Relaxed structures from a DFT study of Zn on Ga's site in Ga2O3 (C2/m)

They can include metastable forms and reference structures, such as a clean host or a free molecule. Learned potentials proposed many of the starting structures, and made any amorphous part.

A periodic cell (Ga67O102Zn, charge -1), relaxed in DD-r2SCAN (26.5% exact exchange):
170
Lattice="-3.3153 -4.5262 -11.2031 -1.3831 -12.0698 5.6015 -10.7797 6.0349 -5.6015" pbc="T T T"
Ga -13.399 1.506 -15.155
O -12.949 -4.529 -13.398
O -12.952 -1.511 -13.395
O -12.948 1.506 -13.392
Ga -10.097 -3.021 -12.852
Ga -10.096 -0.002 -12.852
O -9.105 -4.526 -12.574
O -9.115 -1.513 -12.564
Ga -13.291 -6.039 -12.246
Ga -13.303 -3.02 -12.245
Ga -13.301 -0.003 -12.242
O -11.419 -6.037 -11.57
O -5.333 -4.524 -11.563
O -11.429 -3.017 -11.567
O -11.427 -0.007 -11.562
O -13.452 -7.546 -10.852
O -7.374 -6.031 -10.851
O -13.464 -4.525 -10.851
O -7.378 -3.022 -10.839
O -13.469 -1.51 -10.847
Ga -11.59 -10.566 -10.168
Ga -11.577 -7.546 -10.16
Ga -5.504 -6.033 -10.157
Ga -11.592 -4.524 -10.171
Ga -5.493 -3.011 -10.169
Ga -11.594 -1.508 -10.168
Ga -11.592 1.509 -10.166
O -9.702 -4.519 -9.866
O -9.682 -7.544 -9.833
O -3.604 -6.036 -9.845
O -9.699 -1.511 -9.84
O -9.705 1.5 -9.831
Ga -8.708 -0.002 -9.557
Ga -8.702 -9.065 -9.546
Ga -8.702 -6.022 -9.548
Ga -8.711 -3.02 -9.548
O -11.936 -12.076 -9.014
O -11.945 -9.063 -9.026
O -5.832 -7.542 -9.01
O -11.945 -6.026 -9.028
O -5.816 -4.514 -9.022
O -11.937 -3.014 -9.017
O -5.832 -1.508 -9.012
O -11.94 -0.001 -9.015
O -11.931 3.02 -9.012
O -8.259 -12.087 -7.783
O -8.175 -9.154 -7.836
O -8.175 -5.935 -7.839
O -8.258 -3.001 -7.789
O -8.258 0.002 -7.792
Ga -5.392 -13.579 -7.25
Ga -5.4 -10.564 -7.251
Ga -11.486 -9.052 -7.258
Ga -11.485 -6.036 -7.26
Ga -5.397 -4.525 -7.253
Ga -11.477 -3.017 -7.255
Ga -11.48 0.001 -7.255
Ga -11.476 3.017 -7.251
Ga -5.412 -7.544 -7.233
Ga -5.387 -1.508 -7.25
O -4.403 -12.073 -6.971
O -10.501 -10.565 -6.97
O -4.41 -9.056 -6.976
O -10.552 -7.544 -6.99
O -4.408 -6.033 -6.975
O -10.499 -4.524 -6.975
O -4.401 -3.016 -6.968
O -10.496 -1.506 -6.969
O -10.495 1.507 -6.965
O -10.492 4.524 -6.964
Zn -8.584 -7.544 -6.694
Ga -8.599 -13.579 -6.628
Ga -8.591 -10.548 -6.637
Ga -8.589 -4.54 -6.641
Ga -2.512 -3.02 -6.636
Ga -8.596 -1.508 -6.638
Ga -8.596 1.508 -6.642
O -6.714 -13.589 -5.957
O -12.812 -9.064 -5.954
O -12.81 -6.024 -5.953
O -6.699 -4.494 -5.952
O -6.714 -1.496 -5.961
O -6.718 1.509 -5.959
O -6.7 -10.595 -5.948
O -6.652 -7.545 -5.889
O -8.76 -12.096 -5.237
O -8.744 -9.158 -5.203
O -8.743 -5.932 -5.206
O -2.686 -4.529 -5.242
O -8.757 -2.993 -5.245
O -2.674 -1.506 -5.241
O -8.761 0.004 -5.245
O -8.762 3.013 -5.243
Ga -6.88 -12.064 -4.563
Ga -6.9 -9.043 -4.571
Ga -12.955 -7.545 -4.568
Ga -6.901 -6.044 -4.573
Ga -6.881 -3.022 -4.568
Ga -6.883 -0.002 -4.567
Ga -6.89 3.016 -4.564
O -4.977 -15.085 -4.24
O -4.978 -12.078 -4.233
O -4.992 -9.059 -4.218
O -11.063 -7.546 -4.235
O -4.993 -6.027 -4.219
O -11.083 -4.524 -4.231
O -4.982 -3.005 -4.235
O -11.07 -1.514 -4.244
O -4.987 0.005 -4.234
O -11.072 1.506 -4.244
Ga -10.079 -9.064 -3.963
Ga -4.02 -7.543 -3.953
Ga -10.076 -6.03 -3.964
Ga -10.083 -3.023 -3.961
Ga -10.091 -0.004 -3.956
Ga -10.091 3.015 -3.953
Ga -3.99 -13.581 -3.95
Ga -4.006 -10.563 -3.949
Ga -4.012 -4.522 -3.949
Ga -3.997 -1.501 -3.949
O -7.202 -10.57 -3.4
O -7.25 -7.544 -3.393
O -7.204 -4.515 -3.404
O -7.222 -1.507 -3.414
O -7.23 1.506 -3.413
O -3.544 -13.58 -2.185
O -3.553 -10.561 -2.184
O -9.648 -9.057 -2.188
O -3.556 -7.542 -2.188
O -9.644 -6.035 -2.19
O -3.549 -4.52 -2.188
O -9.634 -3.02 -2.196
O -3.547 -1.505 -2.188
O -3.556 1.508 -2.183
Ga -6.773 -1.51 -1.652
Ga -6.766 -10.561 -1.643
Ga -6.776 -7.542 -1.645
Ga -6.766 -4.524 -1.646
O -5.783 -12.072 -1.352
O -5.787 -6.036 -1.358
O -11.87 -4.526 -1.364
O -5.785 -3.013 -1.357
O -5.789 -9.049 -1.348
Ga -3.891 -12.07 -1.032
Ga -3.896 -9.048 -1.035
Ga -9.978 -7.546 -1.047
Ga -3.894 -6.031 -1.036
Ga -9.972 -4.527 -1.043
Ga -3.891 -3.014 -1.032
Ga -3.894 0 -1.031
O -2.024 -9.047 -0.359
O -8.109 -7.549 -0.358
O -2.024 -6.036 -0.361
O -8.101 -4.526 -0.363
O -2.019 -3.016 -0.355
O -4.064 -10.554 0.365
O -4.063 -7.542 0.366
O -10.145 -6.04 0.354
O -4.06 -4.525 0.353
Ga -2.19 -10.563 1.04
Ga -2.186 -7.548 1.036
Ga -2.193 -4.526 1.047
O -6.385 -6.043 1.344
O -6.379 -9.05 1.369
Ga -5.39 -10.554 1.657
Ga -5.392 -7.539 1.66
O -2.531 -12.074 2.191
O -2.533 -9.054 2.192
O -2.507 -6.045 2.183
Ga -2.075 -12.07 3.951

A periodic cell (Ga67O102Zn, charge +1, net moment 2 μB), relaxed in r2SCAN:
170
Lattice="-3.3555 -4.5596 -11.2827 -1.3864 -12.1589 5.6413 -10.8701 6.0794 -5.6413" pbc="T T T"
Ga -13.525 1.52 -15.261
O -13.056 -4.563 -13.495
O -13.051 -1.523 -13.488
O -13.054 1.522 -13.489
Ga -10.184 -0.014 -12.952
Ga -10.191 -3.045 -12.947
O -9.192 -1.529 -12.659
O -9.199 -4.561 -12.633
Ga -13.415 -6.081 -12.341
Ga -13.405 -3.045 -12.331
Ga -13.394 -0.002 -12.329
O -11.527 -6.09 -11.671
O -5.397 -4.563 -11.632
O -11.518 -3.049 -11.632
O -11.515 -0.002 -11.641
O -13.589 -7.611 -10.942
O -7.457 -6.08 -10.913
O -13.583 -4.558 -10.936
O -7.451 -3.045 -10.92
O -13.565 -1.526 -10.92
Ga -11.7 -7.591 -10.251
Ga -11.688 -10.638 -10.241
Ga -5.562 -6.081 -10.23
Ga -11.699 -4.57 -10.248
Ga -5.562 -3.042 -10.23
Ga -11.683 -1.521 -10.235
Ga -11.686 1.519 -10.235
O -9.795 -7.605 -9.85
O -3.648 -6.078 -9.916
O -9.777 -1.525 -9.905
O -9.772 1.516 -9.919
O -9.794 -4.563 -9.849
Ga -8.783 -9.125 -9.622
Ga -8.792 -6.084 -9.616
Ga -8.785 -3.042 -9.623
Ga -8.783 -0.007 -9.624
O -12.052 -12.153 -9.082
O -12.034 -9.109 -9.072
O -5.918 -7.597 -9.071
O -12.068 -6.082 -9.143
O -5.919 -4.564 -9.07
O -12.031 -3.052 -9.066
O -5.919 -1.524 -9.077
O -12.036 0.002 -9.077
O -12.003 3.057 -9.087
O -8.311 -12.164 -7.85
O -8.334 -9.115 -7.84
O -8.369 -6.083 -7.827
O -8.339 -3.049 -7.84
O -8.32 0.002 -7.85
Ga -5.448 -13.679 -7.302
Ga -5.439 -10.641 -7.303
Ga -11.608 -9.162 -7.302
Ga -5.413 -7.603 -7.308
Zn -11.68 -6.082 -7.322
Ga -5.42 -4.565 -7.307
Ga -11.614 -3.001 -7.294
Ga -5.448 -1.519 -7.305
Ga -11.576 0.012 -7.302
Ga -11.576 3.044 -7.301
O -4.451 -12.163 -7.024
O -10.578 -10.652 -7.019
O -4.44 -9.126 -7.019
O -4.43 -6.081 -7.017
O -4.454 -3.037 -7.018
O -10.584 -1.51 -7.013
O -10.58 1.528 -7.019
O -10.57 4.561 -7.043
O -10.579 -7.643 -6.87
O -10.583 -4.52 -6.864
Ga -8.668 -13.683 -6.688
Ga -8.663 -10.652 -6.687
Ga -8.597 -7.61 -6.662
Ga -8.603 -4.556 -6.663
Ga -2.555 -3.041 -6.688
Ga -8.67 -1.512 -6.689
Ga -8.674 1.523 -6.693
O -6.781 -13.685 -6
O -6.775 -10.642 -6
O -12.923 -9.12 -6.001
O -6.746 -7.6 -5.998
O -6.752 -4.565 -5.997
O -6.783 -1.521 -6.002
O -6.792 1.527 -6.004
O -12.992 -6.08 -5.933
O -8.833 -12.162 -5.286
O -8.807 -9.126 -5.281
O -8.793 -6.081 -5.284
O -2.701 -4.56 -5.28
O -8.813 -3.037 -5.281
O -2.744 -1.54 -5.273
O -8.841 0.001 -5.287
O -8.84 3.045 -5.291
Ga -6.943 -12.164 -4.594
Ga -6.922 -9.132 -4.584
Ga -13.123 -7.585 -4.617
Ga -6.91 -6.081 -4.576
Ga -6.934 -3.035 -4.587
Ga -6.959 0.003 -4.597
Ga -6.959 3.042 -4.594
O -11.12 -7.605 -4.433
O -11.124 -4.555 -4.436
O -5.035 -15.202 -4.276
O -5.035 -12.162 -4.266
O -5.023 -9.123 -4.262
O -5.015 -6.083 -4.26
O -5.04 -3.049 -4.252
O -11.166 -1.514 -4.278
O -5.057 0.001 -4.254
O -11.168 1.527 -4.268
Ga -4.041 -13.681 -3.978
Ga -4.034 -10.648 -3.974
Ga -10.146 -9.144 -3.993
Ga -4.026 -7.606 -3.973
Ga -10.135 -6.079 -4.012
Ga -4.029 -4.56 -3.973
Ga -10.155 -3.013 -3.995
Ga -4.067 -1.519 -3.968
Ga -10.176 0.009 -3.981
Ga -10.169 3.042 -3.977
O -7.3 -10.644 -3.435
O -7.292 -7.601 -3.439
O -7.294 -4.561 -3.433
O -7.3 -1.52 -3.438
O -7.309 1.521 -3.435
O -3.585 -13.681 -2.202
O -3.585 -10.638 -2.197
O -9.718 -9.106 -2.221
O -3.568 -7.602 -2.199
O -9.739 -6.078 -2.237
O -3.564 -4.555 -2.2
O -9.721 -3.055 -2.226
O -3.58 -1.517 -2.199
O -3.576 1.516 -2.204
Ga -6.837 -10.639 -1.661
Ga -6.831 -7.594 -1.663
Ga -6.825 -4.558 -1.66
Ga -6.827 -1.52 -1.67
O -5.847 -12.158 -1.369
O -5.85 -9.116 -1.375
O -5.834 -6.078 -1.375
O -11.96 -4.559 -1.406
O -5.839 -3.039 -1.351
Ga -3.944 -12.16 -1.046
Ga -3.95 -9.118 -1.044
Ga -10.058 -7.597 -1.045
Ga -3.924 -6.079 -1.046
Ga -10.062 -4.559 -1.045
Ga -3.926 -3.038 -1.042
Ga -3.931 0.001 -1.042
O -2.06 -9.118 -0.355
O -8.177 -7.587 -0.37
O -2.04 -6.077 -0.355
O -8.171 -4.562 -0.363
O -2.039 -3.033 -0.356
O -10.224 -6.074 0.348
O -4.136 -10.617 0.37
O -4.098 -7.596 0.364
O -4.094 -4.555 0.362
Ga -2.259 -10.653 1.026
Ga -2.212 -7.597 1.05
Ga -2.206 -4.558 1.05
O -6.444 -9.109 1.38
O -6.427 -6.078 1.377
Ga -5.464 -10.632 1.673
Ga -5.436 -7.599 1.663
O -2.514 -12.16 2.222
O -2.523 -9.136 2.197
O -2.56 -6.078 2.209
Ga -2.09 -12.159 4.001

A periodic cell (Ga67O102Zn, charge -1), relaxed in r2SCAN:
170
Lattice="-3.3555 -4.5596 -11.2827 -1.3864 -12.1589 5.6413 -10.8701 6.0794 -5.6413" pbc="T T T"
Ga -13.522 1.518 -15.26
O -13.058 -4.562 -13.492
O -13.06 -1.523 -13.489
O -13.057 1.517 -13.487
Ga -10.191 -3.042 -12.946
Ga -10.191 0 -12.946
O -9.192 -4.558 -12.666
O -9.202 -1.523 -12.656
Ga -13.409 -6.083 -12.334
Ga -13.422 -3.042 -12.333
Ga -13.42 -0.003 -12.33
O -11.521 -6.082 -11.649
O -5.388 -4.557 -11.643
O -11.531 -3.039 -11.647
O -11.53 -0.006 -11.642
O -13.571 -7.601 -10.931
O -7.445 -6.076 -10.929
O -13.582 -4.559 -10.93
O -7.45 -3.043 -10.918
O -13.587 -1.521 -10.926
Ga -11.692 -10.644 -10.239
Ga -11.678 -7.601 -10.231
Ga -5.56 -6.078 -10.228
Ga -11.694 -4.557 -10.242
Ga -5.549 -3.034 -10.24
Ga -11.696 -1.519 -10.239
Ga -11.694 1.52 -10.237
O -9.769 -7.6 -9.9
O -3.644 -6.08 -9.913
O -9.789 -4.553 -9.933
O -9.786 -1.522 -9.908
O -9.792 1.512 -9.899
Ga -8.781 -9.132 -9.609
Ga -8.781 -6.067 -9.611
Ga -8.791 -3.042 -9.614
Ga -8.788 -0.002 -9.623
O -12.049 -12.165 -9.078
O -12.057 -9.129 -9.091
O -5.898 -7.598 -9.074
O -12.057 -6.071 -9.092
O -5.882 -4.547 -9.086
O -12.05 -3.037 -9.081
O -5.899 -1.519 -9.077
O -12.052 -0.001 -9.079
O -12.044 3.042 -9.077
O -8.24 -9.217 -7.888
O -8.239 -5.983 -7.891
O -8.324 -12.176 -7.838
O -8.323 -3.024 -7.845
O -8.322 0.001 -7.848
Ga -5.442 -13.68 -7.304
Ga -5.451 -10.642 -7.305
Ga -11.583 -9.117 -7.312
Ga -5.464 -7.6 -7.286
Ga -11.582 -6.083 -7.313
Ga -5.448 -4.558 -7.306
Ga -11.574 -3.041 -7.309
Ga -5.438 -1.519 -7.304
Ga -11.578 0 -7.309
Ga -11.574 3.039 -7.305
O -4.447 -12.162 -7.023
O -10.591 -10.641 -7.022
O -4.453 -9.123 -7.028
O -10.637 -7.6 -7.04
O -4.451 -6.078 -7.027
O -10.589 -4.559 -7.026
O -4.444 -3.038 -7.019
O -10.586 -1.517 -7.021
O -10.585 1.518 -7.017
O -10.582 4.558 -7.016
Ga -8.674 -13.679 -6.677
Ga -8.667 -10.625 -6.686
Zn -8.658 -7.6 -6.743
Ga -8.664 -4.574 -6.69
Ga -2.541 -3.042 -6.684
Ga -8.671 -1.52 -6.687
Ga -8.671 1.519 -6.691
O -6.773 -13.688 -5.997
O -6.76 -10.671 -5.988
O -12.918 -9.131 -5.994
O -12.915 -6.069 -5.993
O -6.759 -4.529 -5.992
O -6.773 -1.508 -6.001
O -6.777 1.52 -5.999
O -6.713 -7.6 -5.931
O -8.835 -12.184 -5.277
O -2.714 -4.562 -5.282
O -8.832 -3.017 -5.285
O -2.702 -1.517 -5.281
O -8.836 0.003 -5.285
O -8.837 3.035 -5.283
O -8.819 -9.22 -5.245
O -8.818 -5.981 -5.248
Ga -6.939 -12.153 -4.594
Ga -6.96 -9.11 -4.603
Ga -13.061 -7.6 -4.599
Ga -6.96 -6.089 -4.605
Ga -6.94 -3.044 -4.599
Ga -6.942 -0.002 -4.599
Ga -6.949 3.038 -4.596
O -5.021 -15.196 -4.268
O -5.022 -12.167 -4.261
O -11.153 -7.602 -4.262
O -11.173 -4.557 -4.259
O -5.027 -3.028 -4.263
O -11.16 -1.525 -4.272
O -5.031 0.005 -4.262
O -11.162 1.517 -4.272
O -5.036 -9.126 -4.246
O -5.038 -6.072 -4.248
Ga -4.026 -13.681 -3.976
Ga -4.042 -10.641 -3.974
Ga -10.16 -9.131 -3.99
Ga -4.056 -7.598 -3.979
Ga -10.157 -6.075 -3.991
Ga -4.048 -4.556 -3.974
Ga -10.166 -3.046 -3.987
Ga -4.034 -1.513 -3.975
Ga -10.173 -0.004 -3.982
Ga -10.174 3.037 -3.979
O -7.272 -10.648 -3.425
O -7.32 -7.599 -3.418
O -7.274 -4.549 -3.429
O -7.292 -1.518 -3.439
O -7.3 1.517 -3.438
O -3.565 -13.68 -2.2
O -3.574 -10.639 -2.199
O -9.716 -9.124 -2.204
O -3.577 -7.597 -2.203
O -9.712 -6.08 -2.205
O -3.571 -4.554 -2.203
O -9.702 -3.042 -2.211
O -3.569 -1.517 -2.202
O -3.577 1.519 -2.198
Ga -6.82 -10.639 -1.657
Ga -6.831 -7.598 -1.66
Ga -6.821 -4.557 -1.661
Ga -6.827 -1.52 -1.666
O -5.829 -12.16 -1.364
O -5.836 -9.116 -1.36
O -5.834 -6.08 -1.37
O -11.964 -4.56 -1.376
O -5.832 -3.035 -1.368
Ga -10.057 -7.601 -1.056
Ga -10.051 -4.561 -1.052
Ga -3.923 -12.159 -1.041
Ga -3.928 -9.115 -1.044
Ga -3.926 -6.076 -1.044
Ga -3.923 -3.037 -1.04
Ga -3.926 0 -1.04
O -2.04 -9.115 -0.359
O -8.171 -7.605 -0.359
O -2.039 -6.08 -0.361
O -8.163 -4.559 -0.363
O -2.035 -3.038 -0.355
O -4.096 -10.633 0.366
O -4.094 -7.597 0.366
O -10.223 -6.085 0.354
O -4.091 -4.559 0.354
Ga -2.205 -10.641 1.048
Ga -2.201 -7.603 1.044
Ga -2.208 -4.56 1.055
O -6.426 -9.117 1.381
O -6.433 -6.087 1.357
Ga -5.429 -10.633 1.671
Ga -5.432 -7.595 1.674
O -2.557 -12.163 2.206
O -2.559 -9.121 2.207
O -2.532 -6.09 2.198
Ga -2.086 -12.159 3.977

A periodic cell (Ga67O102Zn, charge +1, net moment 2 μB), relaxed in HSEsol:
170
Lattice="-3.3306 -4.5281 -11.1936 -1.3762 -12.0749 5.5968 -10.7897 6.0374 -5.5968" pbc="T T T"
Ga -13.426 1.509 -15.142
O -12.961 -4.533 -13.391
O -12.954 -1.514 -13.381
O -12.957 1.512 -13.382
Ga -10.113 -3.025 -12.844
Ga -10.107 -0.018 -12.85
O -9.121 -1.52 -12.559
O -9.126 -4.529 -12.538
Ga -13.312 -6.042 -12.246
Ga -13.3 -3.027 -12.232
Ga -13.289 -0.003 -12.23
O -11.443 -6.051 -11.587
O -5.359 -4.53 -11.537
O -11.431 -3.028 -11.54
O -11.428 -0.002 -11.549
O -13.485 -7.56 -10.858
O -13.478 -4.527 -10.851
O -7.401 -6.038 -10.825
O -7.393 -3.023 -10.834
O -13.458 -1.518 -10.832
Ga -11.603 -10.562 -10.163
Ga -11.612 -7.536 -10.175
Ga -11.609 -4.543 -10.17
Ga -11.594 -1.514 -10.153
Ga -11.6 1.508 -10.153
Ga -5.523 -6.039 -10.149
Ga -5.521 -3.022 -10.149
O -9.722 -7.555 -9.785
O -3.623 -6.036 -9.835
O -9.72 -4.53 -9.783
O -9.704 -1.513 -9.83
O -9.699 1.506 -9.847
Ga -8.717 -0.007 -9.551
Ga -8.722 -9.061 -9.549
Ga -8.736 -6.043 -9.545
Ga -8.723 -3.023 -9.55
O -11.957 -6.041 -9.076
O -11.961 -12.066 -9.011
O -11.933 -9.042 -8.998
O -5.872 -7.544 -8.996
O -5.875 -4.533 -8.996
O -11.927 -3.036 -8.989
O -5.874 -1.514 -9.006
O -11.942 0 -9.005
O -11.898 3.04 -9.015
O -8.254 -12.078 -7.788
O -8.294 -9.045 -7.775
O -8.346 -6.041 -7.759
O -8.299 -3.036 -7.775
O -8.264 0.002 -7.789
Zn -11.636 -6.04 -7.263
Ga -5.403 -13.584 -7.24
Ga -5.393 -10.568 -7.242
Ga -11.535 -9.112 -7.238
Ga -5.362 -7.55 -7.249
Ga -5.371 -4.534 -7.249
Ga -11.541 -2.968 -7.228
Ga -5.408 -1.509 -7.247
Ga -11.49 0.014 -7.241
Ga -11.489 3.024 -7.239
O -4.414 -12.079 -6.965
O -10.5 -10.58 -6.959
O -4.401 -9.064 -6.962
O -4.39 -6.039 -6.958
O -4.419 -3.015 -6.961
O -10.507 -1.499 -6.952
O -10.502 1.518 -6.96
O -10.494 4.528 -6.977
O -10.52 -7.594 -6.745
O -10.525 -4.486 -6.738
Ga -8.602 -13.588 -6.634
Ga -8.596 -10.576 -6.634
Ga -8.518 -7.557 -6.599
Ga -8.526 -4.525 -6.6
Ga -2.538 -3.02 -6.633
Ga -8.605 -1.503 -6.636
Ga -8.611 1.514 -6.643
O -6.731 -13.589 -5.952
O -6.723 -10.568 -5.954
O -12.837 -9.061 -5.952
O -6.687 -7.547 -5.951
O -6.734 -1.51 -5.958
O -6.746 1.519 -5.959
O -12.917 -6.037 -5.879
O -6.694 -4.535 -5.949
O -8.775 3.024 -5.251
O -8.765 -12.076 -5.246
O -8.729 -9.064 -5.238
O -8.711 -6.04 -5.24
O -2.679 -4.53 -5.236
O -8.737 -3.016 -5.238
O -2.728 -1.532 -5.228
O -8.776 0 -5.247
Ga -6.89 -12.081 -4.559
Ga -13.032 -7.531 -4.582
Ga -6.912 0.004 -4.563
Ga -6.913 3.023 -4.56
Ga -6.865 -9.071 -4.546
O -11.021 -7.555 -4.48
Ga -6.851 -6.04 -4.534
O -11.025 -4.521 -4.482
Ga -6.88 -3.013 -4.549
O -5 -15.097 -4.24
O -4.996 -12.079 -4.234
O -4.982 -9.062 -4.229
O -4.973 -6.042 -4.225
O -5.002 -3.029 -4.22
O -11.084 -1.503 -4.25
O -5.024 0.002 -4.224
O -11.087 1.518 -4.235
Ga -10.07 -9.081 -3.973
Ga -10.063 -6.037 -4.001
Ga -10.08 -2.991 -3.975
Ga -10.103 0.01 -3.953
Ga -4.01 -13.587 -3.949
Ga -4 -10.576 -3.945
Ga -3.993 -7.555 -3.942
Ga -3.998 -4.528 -3.94
Ga -4.043 -1.507 -3.934
Ga -10.095 3.022 -3.946
O -7.242 -10.572 -3.408
O -7.23 -7.55 -3.411
O -7.233 -4.53 -3.405
O -7.242 -1.509 -3.413
O -7.253 1.511 -3.41
O -3.56 -13.586 -2.184
O -3.562 -10.565 -2.178
O -9.66 -9.038 -2.211
O -3.543 -7.55 -2.178
O -9.695 -6.036 -2.235
O -3.537 -4.523 -2.179
O -9.662 -3.04 -2.216
O -3.552 -1.505 -2.18
O -3.55 1.507 -2.187
Ga -6.772 -1.509 -1.658
Ga -6.787 -10.565 -1.646
Ga -6.779 -7.54 -1.647
Ga -6.771 -4.525 -1.644
O -5.807 -12.074 -1.355
O -5.809 -9.053 -1.36
O -5.788 -6.035 -1.361
O -11.872 -4.526 -1.386
O -5.791 -3.017 -1.344
Ga -3.924 -12.076 -1.035
Ga -3.925 -9.054 -1.032
Ga -9.986 -7.543 -1.039
Ga -3.893 -6.036 -1.035
Ga -9.989 -4.528 -1.039
Ga -3.895 -3.016 -1.031
Ga -3.9 0.002 -1.031
O -8.122 -7.532 -0.372
O -8.114 -4.533 -0.365
O -2.025 -3.012 -0.35
O -2.056 -9.051 -0.35
O -2.026 -6.035 -0.35
O -10.148 -6.031 0.344
O -4.111 -10.54 0.371
O -4.069 -7.542 0.364
O -4.062 -4.525 0.361
Ga -2.25 -10.58 1.016
Ga -2.199 -7.544 1.044
Ga -2.192 -4.526 1.043
O -6.403 -9.043 1.367
O -6.382 -6.035 1.362
Ga -5.401 -7.546 1.648
Ga -5.432 -10.557 1.661
O -2.462 -12.076 2.206
O -2.488 -9.077 2.18
O -2.538 -6.036 2.193
Ga -2.071 -12.074 3.978

A periodic cell (Ga67O102Zn, net moment 1 μB), relaxed in HSEsol:
170
Lattice="-3.3306 -4.5281 -11.1936 -1.3762 -12.0749 5.5968 -10.7897 6.0374 -5.5968" pbc="T T T"
Ga -13.426 1.511 -15.151
O -12.97 -4.53 -13.375
O -12.971 -1.508 -13.372
O -12.968 1.516 -13.387
Ga -10.095 0.005 -12.86
Ga -10.098 -3.019 -12.848
O -9.126 -4.532 -12.542
O -9.127 -1.507 -12.54
Ga -13.312 -6.052 -12.251
Ga -13.314 -3.02 -12.229
Ga -13.319 0.015 -12.247
O -11.433 -6.047 -11.573
O -11.437 0.009 -11.574
O -5.353 -4.526 -11.548
O -11.425 -3.018 -11.547
O -13.47 -7.541 -10.843
O -7.395 -6.032 -10.833
O -13.455 -4.502 -10.81
O -7.393 -3.02 -10.832
O -13.458 -1.533 -10.811
Ga -11.603 -10.568 -10.162
Ga -5.516 -6.041 -10.156
Ga -11.573 -4.597 -10.234
Ga -5.516 -3.019 -10.151
Ga -11.574 -1.437 -10.234
Ga -11.603 -7.567 -10.15
Ga -11.607 1.535 -10.149
O -9.706 -7.544 -9.833
O -3.618 -6.039 -9.829
O -9.712 -4.517 -9.817
O -9.714 -1.52 -9.816
O -9.709 1.509 -9.834
Ga -8.716 -9.053 -9.544
Ga -8.717 -6.038 -9.533
Ga -8.702 -3.018 -9.528
Ga -8.722 0.003 -9.531
O -11.952 -12.076 -9.013
O -11.959 -9.065 -9.005
O -5.853 -7.553 -9.011
O -11.941 -6.043 -9.023
O -5.855 -4.531 -9.007
O -11.883 -3.017 -9.005
O -5.862 -1.511 -9.002
O -11.94 0.009 -9.023
O -11.954 3.036 -9.007
O -8.272 -12.073 -7.776
O -8.252 -9.059 -7.783
O -8.21 -6.055 -7.79
O -8.215 -3.019 -7.783
O -8.214 0.019 -7.788
Ga -11.477 -6.029 -7.251
Ga -11.474 -0.005 -7.251
Ga -5.399 -13.582 -7.218
Ga -5.404 -10.565 -7.244
Ga -11.488 -9.055 -7.245
Ga -5.408 -7.55 -7.247
Ga -5.405 -4.529 -7.244
Ga -5.401 -1.508 -7.242
Ga -11.484 3.026 -7.246
Zn -11.447 -3.017 -7.075
O -10.5 -10.562 -6.958
O -4.417 -9.057 -6.952
O -10.498 -7.554 -6.971
O -4.419 -6.041 -6.954
O -10.437 -4.592 -6.967
O -4.418 -3.02 -6.958
O -10.437 -1.443 -6.964
O -10.498 1.522 -6.97
O -10.498 4.535 -6.959
O -4.413 -12.069 -6.939
Ga -8.603 -13.583 -6.629
Ga -8.604 -10.563 -6.629
Ga -8.604 -7.548 -6.634
Ga -8.595 -4.537 -6.643
Ga -2.523 -3.011 -6.637
Ga -8.595 -1.501 -6.643
Ga -8.604 1.512 -6.634
O -6.731 -10.572 -5.95
O -12.816 -9.058 -5.952
O -12.813 -6.039 -5.957
O -6.735 -13.584 -5.937
O -6.726 -7.557 -5.948
O -6.727 -4.534 -5.948
O -6.727 -1.505 -5.949
O -6.723 1.519 -5.949
O -8.776 -12.078 -5.233
O -8.769 -9.062 -5.24
O -8.756 -6.058 -5.233
O -2.686 -4.533 -5.246
O -8.76 -3.021 -5.241
O -2.688 -1.513 -5.243
O -8.756 0.019 -5.232
O -8.767 3.023 -5.242
Ga -6.9 -12.076 -4.551
Ga -6.896 -9.057 -4.56
Ga -12.977 -7.53 -4.566
Ga -6.897 -6.042 -4.555
Ga -6.898 -3.022 -4.563
Ga -6.897 0.001 -4.561
Ga -6.894 3.017 -4.567
O -4.995 -15.091 -4.236
O -4.997 -12.078 -4.235
O -4.998 -9.058 -4.238
O -11.083 -7.547 -4.238
O -4.997 -6.037 -4.237
O -11.089 -4.527 -4.228
O -4.999 -3.019 -4.233
O -11.086 -1.513 -4.22
O -5.007 -0.005 -4.225
O -11.076 1.507 -4.232
Ga -10.099 -6.035 -3.959
Ga -10.094 -3.022 -3.961
Ga -10.095 -0.006 -3.953
Ga -4.007 -13.584 -3.949
Ga -4.025 -10.57 -3.942
Ga -10.098 -9.055 -3.949
Ga -4.026 -7.545 -3.941
Ga -4.013 -4.527 -3.948
Ga -4.012 -1.51 -3.949
Ga -10.093 3.017 -3.948
O -7.23 -10.563 -3.408
O -7.229 -7.552 -3.404
O -7.237 -4.53 -3.408
O -7.244 -1.511 -3.413
O -7.239 1.513 -3.407
O -3.549 -13.58 -2.188
O -3.531 -10.553 -2.19
O -9.631 -9.053 -2.189
O -3.531 -7.558 -2.19
O -9.633 -6.038 -2.195
O -3.547 -4.531 -2.188
O -9.632 -3.025 -2.195
O -3.557 -1.51 -2.185
O -3.567 1.508 -2.178
Ga -6.761 -1.517 -1.666
Ga -6.774 -10.564 -1.645
Ga -6.768 -7.551 -1.644
Ga -6.773 -4.534 -1.649
O -5.787 -12.074 -1.367
O -5.782 -9.058 -1.358
O -5.783 -6.04 -1.366
O -11.872 -4.527 -1.351
O -5.788 -3.025 -1.361
Ga -3.89 -12.068 -1.034
Ga -3.886 -9.056 -1.016
Ga -9.978 -7.545 -1.044
Ga -3.886 -6.041 -1.033
Ga -9.976 -4.533 -1.047
Ga -3.892 -3.022 -1.036
Ga -3.895 -0.003 -1.032
O -8.102 -7.545 -0.358
O -2.02 -6.033 -0.358
O -8.104 -4.529 -0.357
O -2.022 -3.013 -0.356
O -2.093 -9.054 -0.251
O -10.142 -6.037 0.35
O -4.086 -10.589 0.362
O -4.084 -7.519 0.361
O -4.059 -4.521 0.356
Ga -2.181 -4.536 1.031
Ga -2.206 -10.545 1.055
Ga -2.203 -7.562 1.055
O -6.38 -9.053 1.373
O -6.382 -6.028 1.368
Ga -5.401 -10.568 1.656
Ga -5.399 -7.539 1.655
O -2.538 -12.068 2.189
O -2.569 -9.053 2.238
O -2.532 -6.039 2.19
Ga -2.071 -12.07 3.948
